Relaxed point defects in Fe3Co4Ga (P4/mmm)

Each is one defect in a periodic cell, named by the atoms that it adds and removes. Nearby atoms may have rearranged, and its site needn't be the most stable one. Unless it was free, the lattice is the bulk crystal's, which may come from another functional.

Cu in place of one Fe atom (Co32CuFe23Ga8, net moment 114.1 μB), relaxed in r2SCAN:
64
Lattice="0 8.0312 -5.69 8.0312 0 -5.69 0 -8.0312 -5.69" pbc="T T T"
Ga 6.035 -1.996 -14.225
Ga 6.035 1.996 -14.225
Co 6.02 -4.015 -12.768
Co 4.016 -2.012 -12.768
Co 2.003 0 -12.765
Co 4.016 2.012 -12.768
Co 6.02 4.015 -12.768
Co 5.987 0 -12.745
Fe 6.024 -2.007 -11.38
Fe 4.016 0 -11.38
Fe 6.024 2.007 -11.38
Fe 0 0 -11.339
Co 6.02 -4.016 -9.992
Co 4.015 -2.012 -9.992
Co 2.044 0 -10.015
Co 6.028 0 -9.995
Co 4.015 2.012 -9.992
Co 6.02 4.016 -9.992
Fe 4.016 -4.016 -8.535
Ga 1.996 -1.996 -8.535
Ga 6.026 -2.006 -8.535
Cu 0 0 -8.535
Fe 4.015 0 -8.535
Ga 1.996 1.996 -8.535
Ga 6.026 2.006 -8.535
Fe 4.016 4.016 -8.535
Co 0 -6.028 -7.075
Co 2.012 -4.015 -7.078
Co 0 -2.044 -7.055
Co 4.015 -2.012 -7.078
Co 2.044 0 -7.055
Co 6.028 0 -7.075
Co 0 2.044 -7.055
Co 4.015 2.012 -7.078
Co 2.012 4.015 -7.078
Co 0 6.028 -7.075
Fe 2.007 -6.024 -5.69
Fe 0 -4.016 -5.69
Fe 4.016 -4.016 -5.69
Fe 2.007 -2.007 -5.69
Fe 6.024 -2.007 -5.69
Fe 0 0 -5.731
Fe 4.016 0 -5.69
Fe 2.007 2.007 -5.69
Fe 6.024 2.007 -5.69
Fe 0 4.016 -5.69
Fe 4.016 4.016 -5.69
Fe 2.007 6.024 -5.69
Co 0 -5.987 -4.325
Co 2.012 -4.016 -4.302
Co 0 -2.003 -4.305
Co 4.016 -2.012 -4.302
Co 2.003 0 -4.305
Co 5.987 0 -4.325
Co 0 2.003 -4.305
Co 4.016 2.012 -4.302
Co 2.012 4.016 -4.302
Co 0 5.987 -4.325
Fe 0 -4.016 -2.845
Ga 2.006 -2.006 -2.845
Fe 0 0 -2.845
Fe 4.016 0 -2.845
Ga 2.006 2.006 -2.845
Fe 0 4.016 -2.845

Cu in place of one Co atom (Co31CuFe24Ga8, net moment 117.8 μB), relaxed in r2SCAN:
64
Lattice="0 8.0312 -5.69 8.0312 0 -5.69 0 -8.0312 -5.69" pbc="T T T"
Co 6.022 -4.013 -12.77
Co 4.016 -2.008 -12.767
Co 2.009 -0.003 -12.77
Co 6.021 0 -12.766
Co 4.013 2.008 -12.764
Co 6.021 4.016 -12.766
Fe 6.024 -2.009 -11.381
Fe 4.015 -0.002 -11.382
Fe 6.024 2.008 -11.381
Co 6.028 -4.017 -9.998
Co 4.016 -2.008 -9.995
Co 2.003 0.001 -9.998
Co 6.023 0.001 -9.996
Co 4.016 2.008 -9.995
Co 6.023 4.015 -9.996
Cu 0 2.008 -9.926
Ga 6.008 -6.023 -8.528
Fe 4.015 -4.015 -8.536
Ga 2.009 -2.008 -8.538
Ga 6.022 -2.008 -8.538
Fe 0 -0.032 -8.519
Fe 4.016 0 -8.536
Ga 2.023 2.008 -8.528
Ga 6.027 2.008 -8.535
Fe 4.016 4.016 -8.536
Ga 6.022 6.024 -8.538
Co 0 -6.023 -7.061
Co 2.009 -4.013 -7.08
Co 0 -2.01 -7.076
Co 4.016 -2.008 -7.077
Co 2.01 0 -7.076
Co 6.022 -0.003 -7.08
Co 0 2.008 -7.079
Co 4.018 2.008 -7.074
Co 2.01 4.016 -7.076
Co 0 6.025 -7.076
Fe 2.019 -6.023 -5.704
Fe 0 -4.012 -5.694
Fe 4.015 -4.013 -5.692
Fe 2.007 -2.009 -5.691
Fe 6.024 -2.007 -5.691
Fe 0 0 -5.689
Fe 4.016 -0.002 -5.692
Fe 2.007 2.008 -5.691
Fe 6.012 2.008 -5.704
Fe 0 4.016 -5.689
Fe 4.016 4.018 -5.692
Fe 2.007 6.024 -5.691
Co 2.003 -4.017 -4.308
Co 0 -1.999 -4.307
Co 4.016 -2.008 -4.305
Co 2.009 0.001 -4.306
Co 6.028 0.001 -4.308
Co 0 2.008 -4.307
Co 4.015 2.008 -4.305
Co 2.009 4.015 -4.306
Co 0 6.015 -4.307
Fe 0 -3.984 -2.829
Ga 2.009 -2.008 -2.848
Fe 0 0 -2.846
Fe 4.015 0 -2.846
Ga 2.004 2.008 -2.845
Fe 0 4.015 -2.846
Fe 0 -0.004 -0.004

Cu in place of one Ga atom (Co32CuFe24Ga7, net moment 118.2 μB), relaxed in r2SCAN:
64
Lattice="0 8.0312 -5.69 8.0312 0 -5.69 0 -8.0312 -5.69" pbc="T T T"
Co 6.024 -4.014 -12.766
Co 4.017 -2.008 -12.766
Co 8.029 -2.008 -12.766
Co 2.008 0.001 -12.767
Co 6.023 -0.002 -12.766
Co 4.015 2.008 -12.767
Co 8.028 2.008 -12.761
Co 6.023 4.017 -12.766
Co 8.029 6.024 -12.766
Fe 6.023 -2.008 -11.38
Fe 0.002 0.002 -11.377
Fe 4.013 0.002 -11.377
Fe 2.008 2.008 -11.354
Fe 6.023 2.008 -11.38
Fe 4.013 4.013 -11.377
Co 8.028 -6.023 -9.999
Co 6.023 -4.014 -9.994
Co 4.017 -2.008 -9.994
Co 8.029 -2.008 -9.994
Co 2.008 -0.003 -9.999
Co 6.024 -0.002 -9.994
Co 4.019 2.008 -9.999
Co 6.024 4.017 -9.994
Co 8.029 6.023 -9.994
Ga 6.024 -6.023 -8.535
Fe 4.017 -4.014 -8.535
Ga 2.008 -2.007 -8.535
Ga 6.023 -2.008 -8.535
Fe 0.021 0.021 -8.535
Fe 3.995 0.021 -8.535
Fe 8.029 -0.002 -8.535
Cu 2.008 2.008 -8.535
Ga 6.023 2.008 -8.535
Fe 0.021 3.995 -8.535
Fe 3.995 3.995 -8.535
Fe 8.029 4.017 -8.535
Ga 6.023 6.023 -8.535
Fe 4.017 8.029 -8.535
Co 0.001 -6.023 -7.077
Co 2.008 -4.017 -7.077
Co 4.017 -2.008 -7.076
Co 2.008 -0.003 -7.071
Co 6.024 -0.002 -7.076
Co 4.019 2.008 -7.071
Co 2.008 4.019 -7.071
Fe 0.002 -4.018 -5.687
Fe 2.008 -2.008 -5.69
Fe 6.023 -2.008 -5.69
Fe 0.002 0.002 -5.693
Fe 4.013 0.002 -5.693
Fe 2.008 2.008 -5.716
Fe 6.023 2.008 -5.69
Fe 0.002 4.013 -5.693
Fe 4.013 4.013 -5.693
Fe 2.008 6.023 -5.69
Co 2.008 -4.012 -4.309
Co 4.017 -2.008 -4.304
Co 2.008 0.001 -4.303
Co 6.023 -0.002 -4.304
Co 0.001 2.008 -4.303
Co 4.015 2.008 -4.303
Co 2.008 4.015 -4.303
Ga 2.008 -2.008 -2.845
Ga 2.008 2.008 -2.845
